Relaxed structures: La2Ir4AlSn3

In La2Ir4AlSn3, one Al atom in 4 was replaced by Ge or Cd. All runs used one cell of 40 atoms, in which the atoms and the lattice relaxed.

La2Ir4AlSn3 (P-4m2), relaxed in HSE06:
{"group": "P-4m2", "cell": {"a": 4.397, "c": 10.879}, "sites": [["Al", "1c", 0.5, 0.5, 0.5], ["Ir", "1a", 0, 0, 0], ["Ir", "1b", 0.5, 0.5, 0], ["Ir", "2g", 0, 0.5, 0.3713], ["La", "2g", 0, 0.5, 0.7468], ["Sn", "1d", 0, 0, 0.5], ["Sn", "2g", 0, 0.5, 0.1316]]}

Ge substituting for Al in La2Ir4AlSn3 (P-4m2), 1 in 4, relaxed in r2SCAN:
{"group": "I-4m2", "cell": {"a": 8.839, "c": 21.741}, "sites": [["Al", "2d", 0, 0.5, 0.75], ["Al", "4e", 0, 0, 0.2523], ["Ge", "2c", 0, 0.5, 0.25], ["Ir", "2a", 0, 0, 0], ["Ir", "2b", 0, 0, 0.5], ["Ir", "4f", 0, 0.5, 0.0006], ["Ir", "8g", 0.2497, 0.2497, 0.5], ["Ir", "8i", 0, 0.2482, 0.8145], ["Ir", "8i", 0, 0.2541, 0.3134], ["La", "8i", 0, 0.2488, 0.6265], ["La", "8i", 0, 0.2509, 0.128], ["Sn", "8h", 0.2476, 0.2524, 0.75], ["Sn", "8i", 0, 0.2492, 0.4337], ["Sn", "8i", 0, 0.2503, 0.9344]]}

Ge substituting for Al in La2Ir4AlSn3 (P-4m2), 1 in 4, relaxed in PBEsol:
{"group": "I-4m2", "cell": {"a": 8.758, "c": 21.703}, "sites": [["Al", "2d", 0, 0.5, 0.75], ["Al", "4e", 0, 0, 0.2523], ["Ge", "2c", 0, 0.5, 0.25], ["Ir", "2a", 0, 0, 0], ["Ir", "2b", 0, 0, 0.5], ["Ir", "4f", 0, 0.5, 0.0006], ["Ir", "8g", 0.2497, 0.2497, 0.5], ["Ir", "8i", 0, 0.248, 0.8148], ["Ir", "8i", 0, 0.2545, 0.3137], ["La", "8i", 0, 0.249, 0.6265], ["La", "8i", 0, 0.2508, 0.1279], ["Sn", "8h", 0.2478, 0.2522, 0.75], ["Sn", "8i", 0, 0.2491, 0.4333], ["Sn", "8i", 0, 0.2503, 0.934]]}

Ge substituting for Al in La2Ir4AlSn3 (P-4m2), 1 in 4, relaxed in HSE06:
{"group": "I-4m2", "cell": {"a": 8.818, "c": 21.633}, "sites": [["Al", "2d", 0, 0.5, 0.75], ["Al", "4e", 0, 0, 0.2534], ["Ge", "2c", 0, 0.5, 0.25], ["Ir", "2a", 0, 0, 0], ["Ir", "2b", 0, 0, 0.5], ["Ir", "4f", 0, 0.5, 0.0005], ["Ir", "8g", 0.2499, 0.2499, 0], ["Ir", "8i", 0, 0.2473, 0.8139], ["Ir", "8i", 0, 0.2552, 0.3135], ["La", "8i", 0, 0.2485, 0.6265], ["La", "8i", 0, 0.2512, 0.1277], ["Sn", "8h", 0.2481, 0.2519, 0.75], ["Sn", "8i", 0, 0.249, 0.4339], ["Sn", "8i", 0, 0.2504, 0.9341]]}

Cd substituting for Al in La2Ir4AlSn3 (P-4m2), 1 in 4, relaxed in r2SCAN:
{"group": "I-4m2", "cell": {"a": 8.819, "c": 21.989}, "sites": [["Al", "2d", 0, 0.5, 0.75], ["Al", "4e", 0, 0, 0.2455], ["Cd", "2c", 0, 0.5, 0.25], ["Ir", "2a", 0, 0, 0], ["Ir", "2b", 0, 0, 0.5], ["Ir", "4f", 0, 0.5, 0.0014], ["Ir", "8g", 0.2495, 0.2495, 0.5], ["Ir", "8i", 0, 0.2289, 0.3156], ["Ir", "8i", 0, 0.2521, 0.8158], ["La", "8i", 0, 0.2475, 0.1246], ["La", "8i", 0, 0.2484, 0.6274], ["Sn", "8h", 0.2494, 0.2506, 0.75], ["Sn", "8i", 0, 0.2496, 0.4343], ["Sn", "8i", 0, 0.2517, 0.9351]]}

Cd substituting for Al in La2Ir4AlSn3 (P-4m2), 1 in 4, relaxed in PBEsol:
{"group": "I-4m2", "cell": {"a": 8.729, "c": 21.979}, "sites": [["Al", "2d", 0, 0.5, 0.75], ["Al", "4e", 0, 0, 0.2446], ["Cd", "2c", 0, 0.5, 0.25], ["Ir", "2a", 0, 0, 0], ["Ir", "2b", 0, 0, 0.5], ["Ir", "4f", 0, 0.5, 0.0016], ["Ir", "8g", 0.2494, 0.2494, 0.5], ["Ir", "8i", 0, 0.2275, 0.3159], ["Ir", "8i", 0, 0.2529, 0.8164], ["La", "8i", 0, 0.2483, 0.1248], ["La", "8i", 0, 0.2489, 0.6274], ["Sn", "8h", 0.2496, 0.2504, 0.75], ["Sn", "8i", 0, 0.2494, 0.4337], ["Sn", "8i", 0, 0.2516, 0.9347]]}

Cd substituting for Al in La2Ir4AlSn3 (P-4m2), 1 in 4, relaxed in HSE06:
{"group": "I-4m2", "cell": {"a": 8.788, "c": 21.939}, "sites": [["Al", "2d", 0, 0.5, 0.75], ["Al", "4e", 0, 0, 0.2442], ["Cd", "2c", 0, 0.5, 0.25], ["Ir", "2a", 0, 0, 0], ["Ir", "2b", 0, 0, 0.5], ["Ir", "4f", 0, 0.5, 0.0017], ["Ir", "8g", 0.2493, 0.2493, 0.5], ["Ir", "8i", 0, 0.2259, 0.3153], ["Ir", "8i", 0, 0.253, 0.8161], ["La", "8i", 0, 0.2477, 0.1242], ["La", "8i", 0, 0.2494, 0.627], ["Sn", "8h", 0.2492, 0.2508, 0.75], ["Sn", "8i", 0, 0.2494, 0.4341], ["Sn", "8i", 0, 0.2517, 0.9353]]}
